Relaxed structures from a DFT study of S substituting for Ni at the coincidence interface of NiAl(110) with Ru(0001)

They can include metastable forms and reference structures, such as a clean host or a free molecule. Learned potentials proposed many of the starting structures, and made any amorphous part.

A periodic cell (Al56Ni55Ru60S), relaxed in r2SCAN with the first 31 atoms held:
172
Lattice="0 8.0993 0 -11.4542 -4.0497 0 -1.27 0 22.9982" pbc="T T T"
Ru -9.828 -2.694 18.972
Ru -12.131 -1.323 18.952
Ru -7.493 -1.332 18.971
Ru -9.79 0.001 18.965
Ru -5.289 0.001 19.039
Ru -12.131 1.324 18.952
Ru -7.493 1.334 18.971
Ru -2.93 1.272 18.964
Ru -9.828 2.695 18.972
Ru -5.188 2.766 18.962
Ru -12.036 4.05 19.011
Ru -7.566 4.05 18.987
Ru -5.188 5.334 18.962
Ru -2.93 6.829 18.964
Ru -2.924 4.05 19.089
Al -11.429 -2.161 21.174
Al -8.602 -2.043 21.175
Ni -7.287 0.001 21.225
Ni -4.118 0.001 21.246
Ni -1.669 0.001 21.24
Al -5.777 1.871 21.181
Al -8.602 2.044 21.175
Al -11.429 2.162 21.174
Al -2.874 2.252 21.186
Ni -9.928 4.05 21.223
Ni -4.55 4.05 21.21
Ni -1.196 4.05 21.193
Al -2.874 5.849 21.186
Al -5.777 6.229 21.181
Ni -10.062 0.001 21.402
Ni -7.091 4.05 21.38
Ni -8.78 -2.047 0.232
Ni -5.899 -2.006 0.235
Al -4.456 0.001 0.215
Ni -8.779 2.049 0.232
Ni -5.9 2.008 0.236
Ni -3.04 2.036 0.204
Ni -0.185 2.036 0.204
Al -1.611 4.05 0.217
Al -10.233 4.05 0.195
Ni -3.038 6.066 0.206
Ni -0.186 6.065 0.202
Al -10.216 0.002 0.299
Al -7.34 0.001 0.278
Al -1.618 0.002 0.299
Al -7.328 4.051 0.256
Al -4.459 4.051 0.312
Ni -8.792 4.051 2.234
Al -10.216 -2.027 2.264
Al -7.351 -2.023 2.268
Ni -8.786 0.001 2.291
Ni -5.906 0.001 2.26
Ni -3.057 0.001 2.276
Ni -0.181 0.001 2.265
Al -10.216 2.029 2.263
Al -7.351 2.025 2.268
Al -4.476 2.023 2.264
Al -1.618 2.027 2.259
Ni -5.919 4.051 2.28
Ni -3.029 4.051 2.279
Ni -0.197 4.051 2.281
Al -4.476 6.078 2.265
Al -1.618 6.074 2.259
Ni -11.647 -2.026 4.294
Ni -8.792 -2.029 4.299
Al -10.215 0 4.31
Al -7.359 0 4.303
Al -4.498 0 4.293
Al -1.625 0 4.284
Ni -11.647 2.026 4.293
Ni -8.792 2.028 4.298
Ni -5.926 2.027 4.285
Ni -3.053 2.025 4.293
Al -10.217 4.049 4.282
Al -7.365 4.049 4.279
Al -4.484 4.05 4.282
Al -1.619 4.049 4.301
Ni -5.926 6.072 4.284
Ni -3.053 6.075 4.293
Al -10.23 -2.026 6.33
Al -7.363 -2.024 6.312
Ni -11.652 -0.001 6.326
Ni -5.942 -0.001 6.332
Ni -3.065 -0.002 6.297
Al -10.23 2.023 6.33
Al -7.364 2.021 6.312
Al -4.501 2.018 6.309
Al -1.627 2.029 6.326
Ni -11.659 4.048 6.297
Ni -8.801 4.048 6.313
Ni -5.923 4.048 6.279
Ni -3.063 4.048 6.309
Al -4.502 6.078 6.308
Al -1.628 6.068 6.326
Ni -8.798 -0.002 6.369
Al -4.497 -0.001 8.322
Al -1.641 -0.003 8.277
Ni -5.949 1.993 8.35
Ni -3.086 2.034 8.346
Al -10.256 4.049 8.314
Al -7.347 4.048 8.276
Al -4.499 4.046 8.287
Al -1.658 4.049 8.343
Ni -5.946 6.101 8.35
Ni -3.089 6.061 8.345
Ni -8.791 -2.086 8.363
Ni -11.647 -2.018 8.401
Al -10.201 -0.002 8.367
Al -7.384 -0.002 8.377
Ni -11.646 2.014 8.399
Ni -8.792 2.082 8.362
Ni -3.041 -0.002 10.233
Ni -5.919 4.044 10.169
Ni -11.696 0 10.314
Al -10.282 -2.39 10.401
Al -7.311 -1.955 10.418
Ni -5.873 -0.001 10.352
Ni -0.578 0.002 10.415
Al -7.315 1.95 10.418
Al -4.539 1.982 10.413
Al -1.745 2.165 10.404
Al -10.285 2.392 10.4
Ni -8.556 4.048 10.373
Ni -3.232 4.049 10.376
Al -1.745 5.934 10.402
Al -4.541 6.113 10.415
S -9.618 0.004 10.959
Ru -10.493 4.053 12.532
Ru -5.923 -1.353 12.624
Ru -10.553 -1.33 12.622
Ru -8.108 0.003 12.571
Ru -3.701 0.006 12.605
Ru -10.552 1.338 12.623
Ru -5.924 1.362 12.624
Ru -3.607 2.713 12.638
Ru -8.246 2.754 12.639
Ru -5.932 4.059 12.625
Ru -1.421 4.056 12.584
Ru -8.245 5.354 12.639
Ru -3.607 5.393 12.641
Ru -1.343 1.299 12.665
Ru -1.343 6.807 12.661
Ru -9.788 -2.686 14.728
Ru -7.49 -1.35 14.742
Ru -12.084 -1.342 14.728
Ru -5.216 0.004 14.749
Ru -12.085 1.349 14.727
Ru -2.91 1.34 14.724
Ru -7.489 1.357 14.742
Ru -9.788 2.691 14.728
Ru -5.191 2.714 14.728
Ru -7.483 4.053 14.729
Ru -5.191 5.394 14.733
Ru -2.911 6.766 14.723
Ru -9.759 0.002 14.761
Ru -12.056 4.051 14.8
Ru -2.92 4.052 14.782
Ru -3.702 0.002 16.84
Ru -10.524 4.05 16.84
Ru -1.393 4.052 16.832
Ru -5.959 -1.355 16.861
Ru -10.553 -1.34 16.881
Ru -8.245 0.001 16.879
Ru -10.553 1.341 16.882
Ru -1.381 1.345 16.884
Ru -5.957 1.358 16.861
Ru -8.261 2.703 16.874
Ru -3.664 2.697 16.878
Ru -5.986 4.05 16.884
Ru -8.261 5.398 16.876
Ru -3.664 5.406 16.879
Ru -1.382 6.756 16.883

A periodic cell (Al56Ni55Ru60S), relaxed in r2SCAN with the first 31 atoms held:
172
Lattice="0 8.0993 0 -11.4542 -4.0497 0 -1.27 0 22.9982" pbc="T T T"
Ru -9.828 -2.694 18.972
Ru -12.131 -1.323 18.952
Ru -7.493 -1.332 18.971
Ru -9.79 0.001 18.965
Ru -5.289 0.001 19.039
Ru -12.131 1.324 18.952
Ru -7.493 1.334 18.971
Ru -2.93 1.272 18.964
Ru -9.828 2.695 18.972
Ru -5.188 2.766 18.962
Ru -12.036 4.05 19.011
Ru -7.566 4.05 18.987
Ru -5.188 5.334 18.962
Ru -2.93 6.829 18.964
Ru -2.924 4.05 19.089
Al -11.429 -2.161 21.174
Al -8.602 -2.043 21.175
Ni -7.287 0.001 21.225
Ni -4.118 0.001 21.246
Ni -1.669 0.001 21.24
Al -5.777 1.871 21.181
Al -8.602 2.044 21.175
Al -11.429 2.162 21.174
Al -2.874 2.252 21.186
Ni -9.928 4.05 21.223
Ni -4.55 4.05 21.21
Ni -1.196 4.05 21.193
Al -2.874 5.849 21.186
Al -5.777 6.229 21.181
Ni -10.062 0.001 21.402
Ni -7.091 4.05 21.38
Ni -8.775 -2.046 0.232
Ni -5.893 -2.005 0.235
Al -4.448 0.001 0.216
Ni -8.774 2.049 0.232
Ni -5.893 2.008 0.234
Ni -3.033 2.036 0.204
Ni -0.18 2.037 0.202
Al -10.228 4.051 0.198
Al -1.606 4.05 0.212
Ni -3.031 6.066 0.205
Ni -0.182 6.066 0.202
Al -10.211 0.002 0.297
Al -7.332 0.001 0.277
Al -1.613 0.003 0.301
Al -7.323 4.052 0.258
Al -4.454 4.052 0.308
Ni -8.784 4.051 2.24
Al -10.21 -2.027 2.259
Al -7.337 -2.023 2.264
Ni -8.772 0.002 2.283
Ni -5.886 0.002 2.259
Ni -3.043 0.003 2.282
Ni -0.179 0.002 2.273
Al -10.209 2.031 2.26
Al -7.336 2.027 2.264
Al -4.462 2.023 2.266
Al -1.61 2.027 2.261
Ni -5.9 4.052 2.279
Ni -3.021 4.051 2.27
Ni -0.195 4.052 2.272
Al -4.461 6.081 2.265
Al -1.611 6.076 2.262
Ni -11.638 -2.025 4.292
Ni -8.776 -2.02 4.285
Al -10.209 0.001 4.286
Al -7.326 0.001 4.286
Al -4.467 0.001 4.305
Al -1.618 0.001 4.305
Ni -11.637 2.027 4.292
Ni -8.776 2.022 4.284
Ni -5.902 2.028 4.283
Ni -3.037 2.033 4.303
Al -10.205 4.051 4.285
Al -7.349 4.051 4.274
Al -4.468 4.051 4.285
Al -1.61 4.051 4.294
Ni -5.902 6.074 4.282
Ni -3.038 6.069 4.304
Al -10.21 -2.029 6.321
Al -7.338 -2.02 6.301
Ni -11.633 0.001 6.303
Ni -8.772 0 6.29
Ni -5.899 0 6.33
Al -10.21 2.031 6.321
Al -7.338 2.021 6.301
Al -4.476 2.023 6.315
Al -1.609 2.025 6.331
Ni -11.636 4.051 6.311
Ni -8.778 4.05 6.299
Ni -5.916 4.05 6.277
Ni -3.042 4.051 6.318
Al -4.476 6.078 6.314
Al -1.608 6.075 6.331
Ni -3.043 0.001 6.367
Ni -8.76 -2.033 8.339
Al -10.202 0 8.272
Al -7.352 0.001 8.315
Ni -8.76 2.035 8.338
Ni -5.905 1.994 8.348
Al -4.505 4.049 8.287
Al -10.194 4.051 8.334
Al -7.357 4.05 8.275
Al -1.595 4.051 8.321
Ni -5.903 6.106 8.348
Ni -11.659 -2.028 8.396
Al -4.463 0.002 8.379
Al -1.635 0 8.351
Ni -11.657 2.029 8.399
Ni -3.056 2.086 8.364
Ni -3.058 6.015 8.364
Ni -8.814 0.002 10.223
Ni -5.968 4.052 10.16
Ni -5.99 0.002 10.344
Ni -11.611 4.054 10.305
Al -10.109 -2.155 10.396
Al -7.327 -1.974 10.416
Ni -11.286 0.003 10.402
Al -7.328 1.977 10.416
Al -4.564 1.975 10.417
Al -10.109 2.161 10.396
Al -1.568 2.389 10.408
Ni -8.642 4.052 10.365
Ni -3.313 4.051 10.393
Al -1.57 5.715 10.407
Al -4.564 6.127 10.418
S -2.264 0.004 10.911
Ru -1.395 4.054 12.512
Ru -5.945 -1.345 12.62
Ru -8.179 0.005 12.595
Ru -3.722 0.006 12.625
Ru -1.358 1.322 12.648
Ru -5.946 1.352 12.622
Ru -8.276 2.733 12.632
Ru -3.64 2.727 12.645
Ru -10.457 4.053 12.568
Ru -5.94 4.055 12.619
Ru -8.276 5.375 12.632
Ru -3.639 5.38 12.646
Ru -1.358 6.782 12.646
Ru -10.559 -1.274 12.653
Ru -10.558 1.281 12.652
Ru -9.798 -2.69 14.741
Ru -7.496 -1.351 14.737
Ru -12.087 -1.338 14.745
Ru -9.759 0.003 14.732
Ru -12.086 1.343 14.744
Ru -7.495 1.356 14.739
Ru -2.916 1.353 14.739
Ru -9.799 2.695 14.741
Ru -5.201 2.709 14.724
Ru -7.495 4.054 14.713
Ru -5.2 5.396 14.727
Ru -2.916 6.752 14.738
Ru -5.237 0.003 14.762
Ru -12.055 4.052 14.77
Ru -2.917 4.051 14.785
Ru -3.707 0.001 16.836
Ru -10.533 4.051 16.847
Ru -1.395 4.053 16.83
Ru -5.963 -1.357 16.865
Ru -10.552 -1.338 16.876
Ru -8.25 0 16.875
Ru -10.553 1.34 16.878
Ru -1.38 1.343 16.888
Ru -5.961 1.36 16.866
Ru -8.262 2.704 16.862
Ru -3.669 2.699 16.888
Ru -5.99 4.051 16.882
Ru -8.261 5.398 16.864
Ru -3.669 5.403 16.887
Ru -1.38 6.759 16.887

A periodic cell (Al56Ni55Ru60S), relaxed in r2SCAN with the first 31 atoms held:
172
Lattice="0 8.0993 0 -11.4542 -4.0497 0 -1.27 0 22.9982" pbc="T T T"
Ru -9.828 -2.694 18.972
Ru -12.131 -1.323 18.952
Ru -7.493 -1.332 18.971
Ru -9.79 0.001 18.965
Ru -5.289 0.001 19.039
Ru -12.131 1.324 18.952
Ru -7.493 1.334 18.971
Ru -2.93 1.272 18.964
Ru -9.828 2.695 18.972
Ru -5.188 2.766 18.962
Ru -12.036 4.05 19.011
Ru -7.566 4.05 18.987
Ru -5.188 5.334 18.962
Ru -2.93 6.829 18.964
Ru -2.924 4.05 19.089
Al -11.429 -2.161 21.174
Al -8.602 -2.043 21.175
Ni -7.287 0.001 21.225
Ni -4.118 0.001 21.246
Ni -1.669 0.001 21.24
Al -5.777 1.871 21.181
Al -8.602 2.044 21.175
Al -11.429 2.162 21.174
Al -2.874 2.252 21.186
Ni -9.928 4.05 21.223
Ni -4.55 4.05 21.21
Ni -1.196 4.05 21.193
Al -2.874 5.849 21.186
Al -5.777 6.229 21.181
Ni -10.062 0.001 21.402
Ni -7.091 4.05 21.38
Ni -8.758 -2.048 0.232
Ni -5.876 -2.006 0.234
Al -4.431 0 0.213
Ni -8.757 2.048 0.232
Ni -5.877 2.006 0.235
Ni -3.018 2.034 0.205
Ni -0.166 2.035 0.203
Al -10.211 4.049 0.198
Al -1.591 4.049 0.213
Ni -3.017 6.066 0.206
Ni -0.166 6.064 0.201
Al -10.196 0 0.297
Al -7.316 -0.001 0.275
Al -1.596 0 0.299
Al -4.438 4.05 0.309
Al -7.307 4.05 0.258
Ni -8.751 4.048 2.242
Al -10.18 -2.031 2.261
Al -7.303 -2.027 2.263
Ni -8.743 -0.001 2.28
Ni -5.855 -0.001 2.253
Ni -3.011 -0.002 2.279
Ni -0.146 -0.001 2.267
Al -10.18 2.028 2.261
Al -7.303 2.023 2.264
Al -4.432 2.02 2.263
Al -1.578 2.024 2.261
Ni -5.871 4.048 2.283
Ni -2.992 4.048 2.275
Ni -0.164 4.048 2.27
Al -4.432 6.076 2.263
Al -1.578 6.072 2.26
Ni -11.595 -2.022 4.297
Ni -8.727 -2.027 4.276
Al -10.162 -0.004 4.285
Al -7.282 -0.003 4.279
Al -4.429 -0.004 4.296
Al -1.559 -0.004 4.299
Ni -11.595 2.013 4.297
Ni -8.727 2.018 4.276
Ni -5.853 2.025 4.289
Ni -2.996 2.018 4.294
Al -10.164 4.045 4.288
Al -7.301 4.046 4.28
Al -4.42 4.046 4.29
Al -1.57 4.046 4.295
Ni -5.854 6.068 4.288
Ni -2.996 6.074 4.293
Al -10.143 -2.032 6.304
Al -7.283 -2.032 6.303
Ni -11.583 -0.006 6.317
Ni -8.7 -0.007 6.284
Ni -5.85 -0.007 6.322
Ni -2.982 -0.006 6.313
Al -10.143 2.02 6.303
Al -7.283 2.019 6.303
Al -4.41 2.013 6.327
Al -1.558 2.019 6.327
Ni -11.575 4.043 6.346
Ni -8.723 4.043 6.299
Ni -5.843 4.043 6.292
Ni -2.987 4.044 6.318
Al -4.41 6.074 6.326
Al -1.559 6.067 6.327
Ni -8.711 -2.054 8.345
Ni -11.554 -1.976 8.349
Al -10.117 -0.008 8.267
Al -7.279 -0.009 8.322
Al -4.411 -0.008 8.341
Al -1.497 -0.008 8.344
Ni -8.71 2.037 8.344
Ni -5.851 2 8.342
Al -10.132 4.043 8.343
Al -7.283 4.042 8.278
Al -4.406 4.04 8.293
Al -1.553 4.043 8.335
Ni -5.849 6.081 8.34
Ni -11.552 1.961 8.351
Ni -2.943 2.014 8.405
Ni -2.946 6.067 8.403
Ni -8.749 -0.011 10.219
Ni -5.87 4.033 10.164
Ni -2.954 -0.023 10.255
Al -10.041 -2.162 10.385
Al -7.245 -1.991 10.415
Ni -11.284 -0.002 10.375
Ni -5.892 -0.008 10.357
Al -4.477 1.926 10.422
Al -7.252 1.97 10.418
Al -10.039 2.151 10.383
Al -1.593 2.362 10.418
Ni -8.55 4.044 10.359
Ni -3.291 4.042 10.429
Al -1.596 5.731 10.418
Al -4.487 6.148 10.421
S -0.762 0.006 10.929
Ru -10.468 4.052 12.362
Ru -1.422 4.054 12.52
Ru -10.588 -1.27 12.633
Ru -5.96 -1.347 12.629
Ru -8.214 0.007 12.612
Ru -3.759 0.01 12.62
Ru -10.586 1.278 12.635
Ru -5.961 1.355 12.63
Ru -8.281 2.725 12.631
Ru -5.983 4.06 12.622
Ru -8.281 5.384 12.63
Ru -1.411 1.35 12.678
Ru -3.661 2.719 12.662
Ru -3.661 5.386 12.665
Ru -1.414 6.758 12.672
Ru -9.824 -2.701 14.72
Ru -12.098 -1.346 14.734
Ru -7.517 -1.35 14.735
Ru -9.78 0.003 14.722
Ru -2.947 1.345 14.745
Ru -12.099 1.352 14.732
Ru -7.514 1.357 14.739
Ru -9.824 2.706 14.722
Ru -5.224 2.718 14.731
Ru -7.523 4.055 14.718
Ru -5.222 5.39 14.736
Ru -2.947 6.761 14.743
Ru -5.246 0.004 14.76
Ru -12.082 4.051 14.8
Ru -2.937 4.052 14.79
Ru -10.539 4.051 16.842
Ru -1.398 4.052 16.819
Ru -5.975 -1.356 16.861
Ru -10.562 -1.34 16.879
Ru -8.264 0 16.875
Ru -3.72 0.002 16.853
Ru -10.563 1.342 16.881
Ru -1.395 1.345 16.893
Ru -5.974 1.36 16.861
Ru -8.278 2.704 16.861
Ru -3.679 2.699 16.883
Ru -6.003 4.051 16.884
Ru -8.277 5.398 16.862
Ru -3.678 5.404 16.883
Ru -1.394 6.756 16.892

A periodic cell (Al56Ni55Ru60S), relaxed in r2SCAN with the first 31 atoms held:
172
Lattice="0 8.0993 0 -11.4542 -4.0497 0 -1.27 0 22.9982" pbc="T T T"
Ru -9.828 -2.694 18.972
Ru -12.131 -1.323 18.952
Ru -7.493 -1.332 18.971
Ru -9.79 0.001 18.965
Ru -5.289 0.001 19.039
Ru -12.131 1.324 18.952
Ru -7.493 1.334 18.971
Ru -2.93 1.272 18.964
Ru -9.828 2.695 18.972
Ru -5.188 2.766 18.962
Ru -12.036 4.05 19.011
Ru -7.566 4.05 18.987
Ru -5.188 5.334 18.962
Ru -2.93 6.829 18.964
Ru -2.924 4.05 19.089
Al -11.429 -2.161 21.174
Al -8.602 -2.043 21.175
Ni -7.287 0.001 21.225
Ni -4.118 0.001 21.246
Ni -1.669 0.001 21.24
Al -5.777 1.871 21.181
Al -8.602 2.044 21.175
Al -11.429 2.162 21.174
Al -2.874 2.252 21.186
Ni -9.928 4.05 21.223
Ni -4.55 4.05 21.21
Ni -1.196 4.05 21.193
Al -2.874 5.849 21.186
Al -5.777 6.229 21.181
Ni -10.062 0.001 21.402
Ni -7.091 4.05 21.38
Ni -8.795 -2.045 0.233
Ni -5.916 -2.004 0.232
Al -4.472 0.001 0.214
Ni -8.794 2.048 0.232
Ni -5.916 2.007 0.233
Ni -3.056 2.036 0.204
Ni -0.2 2.037 0.203
Al -10.246 4.05 0.194
Al -1.629 4.05 0.215
Ni -3.055 6.066 0.204
Ni -0.202 6.066 0.203
Al -10.232 0.002 0.297
Al -7.354 0.001 0.276
Al -1.635 0.002 0.297
Al -7.343 4.051 0.256
Al -4.476 4.051 0.311
Ni -8.822 4.051 2.239
Al -10.249 -2.027 2.262
Al -7.379 -2.024 2.265
Ni -8.816 0.001 2.285
Ni -5.936 0.001 2.255
Ni -3.086 0.002 2.272
Ni -0.212 0.002 2.262
Al -10.249 2.03 2.261
Al -7.379 2.026 2.264
Al -4.509 2.023 2.262
Al -1.647 2.028 2.258
Ni -5.948 4.051 2.281
Ni -3.064 4.051 2.28
Ni -0.231 4.052 2.272
Al -4.509 6.079 2.262
Al -1.648 6.074 2.259
Ni -8.833 -2.018 4.287
Ni -5.973 -2.028 4.288
Al -10.273 0 4.3
Al -7.395 0.001 4.292
Al -4.543 0.001 4.284
Al -1.67 0.001 4.282
Ni -11.689 2.034 4.296
Ni -8.833 2.02 4.286
Ni -5.974 2.03 4.29
Ni -3.102 2.027 4.282
Ni -0.236 2.015 4.296
Al -10.256 4.051 4.282
Al -7.413 4.051 4.282
Al -4.532 4.051 4.286
Al -1.661 4.05 4.299
Ni -3.103 6.075 4.283
Al -10.279 -2.026 6.323
Al -7.43 -2.02 6.323
Ni -11.718 0 6.348
Ni -8.852 0.001 6.308
Ni -5.989 0 6.323
Ni -3.137 -0.001 6.285
Al -10.279 2.027 6.323
Al -7.43 2.021 6.323
Al -4.557 2.025 6.308
Al -1.695 2.026 6.306
Ni -8.855 4.05 6.309
Ni -5.997 4.05 6.289
Ni -3.119 4.05 6.305
Ni -11.707 4.05 6.314
Al -4.557 6.075 6.307
Al -1.695 6.074 6.306
Ni -11.751 -2.08 8.35
Al -10.341 0 8.327
Al -7.437 0 8.337
Al -4.567 0.001 8.327
Al -1.728 -0.001 8.269
Ni -6.002 2.009 8.343
Ni -3.136 2.05 8.348
Ni -11.748 2.08 8.35
Al -4.571 4.049 8.286
Al -10.294 4.051 8.335
Al -7.445 4.05 8.283
Al -1.716 4.051 8.345
Ni -3.139 6.049 8.347
Ni -5.999 6.09 8.343
Ni -8.903 -2.021 8.401
Ni -8.904 2.022 8.398
Ni -8.908 0.001 10.247
Ni -3.104 0.002 10.223
Ni -6.009 4.05 10.166
Al -10.26 -2.356 10.421
Al -7.386 -1.934 10.422
Ni -5.977 0.001 10.358
Ni -0.575 0.002 10.382
Al -7.388 1.936 10.423
Al -4.619 1.988 10.416
Al -1.817 2.158 10.384
Al -10.261 2.359 10.42
Ni -8.588 4.051 10.404
Ni -3.319 4.051 10.37
Al -1.817 5.944 10.381
Al -4.619 6.113 10.417
S -11.116 0.002 10.896
Ru -1.396 4.055 12.382
Ru -10.465 4.052 12.514
Ru -5.918 -1.346 12.629
Ru -8.114 0.003 12.601
Ru -3.669 0.004 12.617
Ru -1.316 1.296 12.641
Ru -5.919 1.352 12.63
Ru -3.596 2.703 12.632
Ru -5.9 4.056 12.624
Ru -3.596 5.402 12.636
Ru -1.317 6.81 12.639
Ru -10.491 -1.316 12.682
Ru -10.49 1.32 12.682
Ru -8.232 2.746 12.653
Ru -8.232 5.361 12.653
Ru -7.474 -1.352 14.749
Ru -12.063 -1.347 14.726
Ru -5.197 0.003 14.741
Ru -2.884 1.347 14.714
Ru -12.063 1.353 14.724
Ru -7.473 1.357 14.75
Ru -5.17 2.712 14.726
Ru -7.461 4.053 14.727
Ru -5.17 5.393 14.73
Ru -2.885 6.757 14.714
Ru -9.767 -2.707 14.766
Ru -9.732 0.003 14.761
Ru -9.768 2.711 14.767
Ru -12.039 4.05 14.786
Ru -2.895 4.05 14.765
Ru -3.687 0.002 16.831
Ru -1.378 4.052 16.808
Ru -5.944 -1.355 16.86
Ru -10.541 -1.339 16.885
Ru -8.233 0.001 16.881
Ru -10.542 1.34 16.886
Ru -1.374 1.345 16.889
Ru -5.943 1.358 16.861
Ru -8.245 2.702 16.873
Ru -3.651 2.7 16.88
Ru -5.972 4.05 16.884
Ru -10.524 4.051 16.856
Ru -8.245 5.399 16.875
Ru -3.651 5.401 16.88
Ru -1.374 6.757 16.889

A periodic cell (Al56Ni55Ru60S), relaxed in r2SCAN with the first 31 atoms held:
172
Lattice="0 8.0993 0 -11.4542 -4.0497 0 -1.27 0 22.9982" pbc="T T T"
Ru -9.828 -2.694 18.972
Ru -12.131 -1.323 18.952
Ru -7.493 -1.332 18.971
Ru -9.79 0.001 18.965
Ru -5.289 0.001 19.039
Ru -12.131 1.324 18.952
Ru -7.493 1.334 18.971
Ru -2.93 1.272 18.964
Ru -9.828 2.695 18.972
Ru -5.188 2.766 18.962
Ru -12.036 4.05 19.011
Ru -7.566 4.05 18.987
Ru -5.188 5.334 18.962
Ru -2.93 6.829 18.964
Ru -2.924 4.05 19.089
Al -11.429 -2.161 21.174
Al -8.602 -2.043 21.175
Ni -7.287 0.001 21.225
Ni -4.118 0.001 21.246
Ni -1.669 0.001 21.24
Al -5.777 1.871 21.181
Al -8.602 2.044 21.175
Al -11.429 2.162 21.174
Al -2.874 2.252 21.186
Ni -9.928 4.05 21.223
Ni -4.55 4.05 21.21
Ni -1.196 4.05 21.193
Al -2.874 5.849 21.186
Al -5.777 6.229 21.181
Ni -10.062 0.001 21.402
Ni -7.091 4.05 21.38
Ni -8.794 -2.046 0.232
Ni -5.918 -2.003 0.232
Al -4.473 0.001 0.21
Ni -8.793 2.049 0.233
Ni -5.917 2.006 0.233
Ni -3.059 2.036 0.204
Ni -0.201 2.036 0.204
Al -10.245 4.05 0.197
Al -1.633 4.05 0.218
Ni -3.057 6.067 0.205
Ni -0.203 6.067 0.203
Al -10.234 0.003 0.297
Al -7.355 0.001 0.275
Al -1.635 0.002 0.299
Al -7.342 4.052 0.259
Al -4.48 4.052 0.314
Ni -5.935 0.002 2.248
Ni -8.814 4.052 2.247
Al -10.246 -2.026 2.26
Al -7.377 -2.024 2.27
Ni -8.81 0.003 2.281
Ni -3.098 0.002 2.266
Ni -0.21 0.003 2.265
Al -10.247 2.031 2.26
Al -7.376 2.028 2.271
Al -4.515 2.026 2.267
Al -1.654 2.029 2.257
Ni -5.95 4.052 2.295
Ni -3.076 4.052 2.287
Ni -0.236 4.052 2.275
Al -4.515 6.078 2.266
Al -1.654 6.075 2.257
Ni -8.829 -2.018 4.291
Ni -5.972 -2.02 4.304
Al -10.269 0.001 4.287
Al -7.395 0.002 4.289
Al -4.545 0.002 4.285
Al -1.675 0.002 4.269
Ni -8.829 2.021 4.291
Ni -5.973 2.023 4.306
Ni -3.114 2.028 4.287
Ni -0.241 2.025 4.286
Al -10.254 4.051 4.283
Al -7.401 4.051 4.307
Al -4.546 4.051 4.313
Al -1.683 4.051 4.297
Ni -3.114 6.075 4.287
Ni -0.241 6.077 4.287
Al -10.284 -2.028 6.316
Al -7.428 -2.023 6.331
Ni -11.727 0.001 6.298
Ni -8.861 0.001 6.303
Ni -5.991 0.001 6.325
Ni -3.121 0 6.276
Al -10.284 2.03 6.316
Al -7.429 2.024 6.331
Al -4.561 2.026 6.322
Al -1.704 2.032 6.303
Ni -11.72 4.05 6.28
Ni -8.852 4.051 6.318
Ni -3.141 4.05 6.339
Al -4.562 6.075 6.322
Al -1.703 6.068 6.303
Ni -6 4.05 6.381
Ni -11.764 -2.022 8.332
Al -10.332 0 8.275
Al -7.475 0.001 8.325
Al -4.512 0.001 8.312
Al -1.703 -0.001 8.263
Ni -11.762 2.023 8.334
Al -10.347 4.051 8.306
Al -1.708 4.051 8.343
Ni -8.867 -2.031 8.383
Ni -6.007 -1.957 8.361
Ni -8.868 2.033 8.383
Ni -6.007 1.957 8.361
Ni -3.153 2.062 8.354
Al -4.609 4.049 8.39
Al -7.433 4.051 8.376
Ni -3.155 6.038 8.353
Ni -3.005 0.001 10.24
Ni -11.683 0.003 10.333
Ni -5.783 0 10.333
Ni -9.048 4.053 10.313
Al -10.404 -2.155 10.368
Al -7.503 -1.643 10.421
Ni -9.258 0.002 10.371
Al -7.502 1.644 10.422
Al -4.569 2.017 10.415
Al -10.403 2.16 10.369
Al -1.762 2.151 10.392
Ni -11.927 4.053 10.357
Ni -3.181 4.051 10.363
Al -1.764 5.952 10.39
Al -4.569 6.083 10.415
S -7.011 4.049 10.909
Ru -10.509 -1.268 12.636
Ru -5.896 -1.327 12.629
Ru -8.161 0.002 12.619
Ru -3.672 0.007 12.595
Ru -10.508 1.275 12.638
Ru -5.896 1.332 12.631
Ru -1.302 1.3 12.645
Ru -8.222 2.725 12.574
Ru -3.589 2.713 12.627
Ru -10.503 4.054 12.572
Ru -1.378 4.054 12.576
Ru -8.222 5.38 12.573
Ru -3.59 5.392 12.63
Ru -1.301 6.804 12.642
Ru -5.827 4.053 12.751
Ru -9.763 -2.698 14.715
Ru -7.47 -1.361 14.73
Ru -12.058 -1.344 14.713
Ru -12.058 1.349 14.713
Ru -2.884 1.338 14.72
Ru -7.47 1.366 14.732
Ru -9.764 2.704 14.716
Ru -2.884 6.768 14.717
Ru -9.73 0.002 14.76
Ru -5.191 0.003 14.751
Ru -5.156 2.686 14.772
Ru -12.034 4.051 14.788
Ru -7.466 4.052 14.752
Ru -2.897 4.051 14.777
Ru -5.156 5.42 14.774
Ru -3.687 0.001 16.839
Ru -10.515 4.051 16.847
Ru -1.374 4.052 16.817
Ru -10.539 -1.342 16.871
Ru -5.95 -1.349 16.875
Ru -8.232 0 16.876
Ru -10.539 1.343 16.872
Ru -1.367 1.344 16.881
Ru -5.948 1.351 16.874
Ru -8.252 2.701 16.868
Ru -3.643 2.695 16.884
Ru -5.972 4.05 16.892
Ru -8.251 5.399 16.869
Ru -3.642 5.406 16.884
Ru -1.368 6.757 16.879
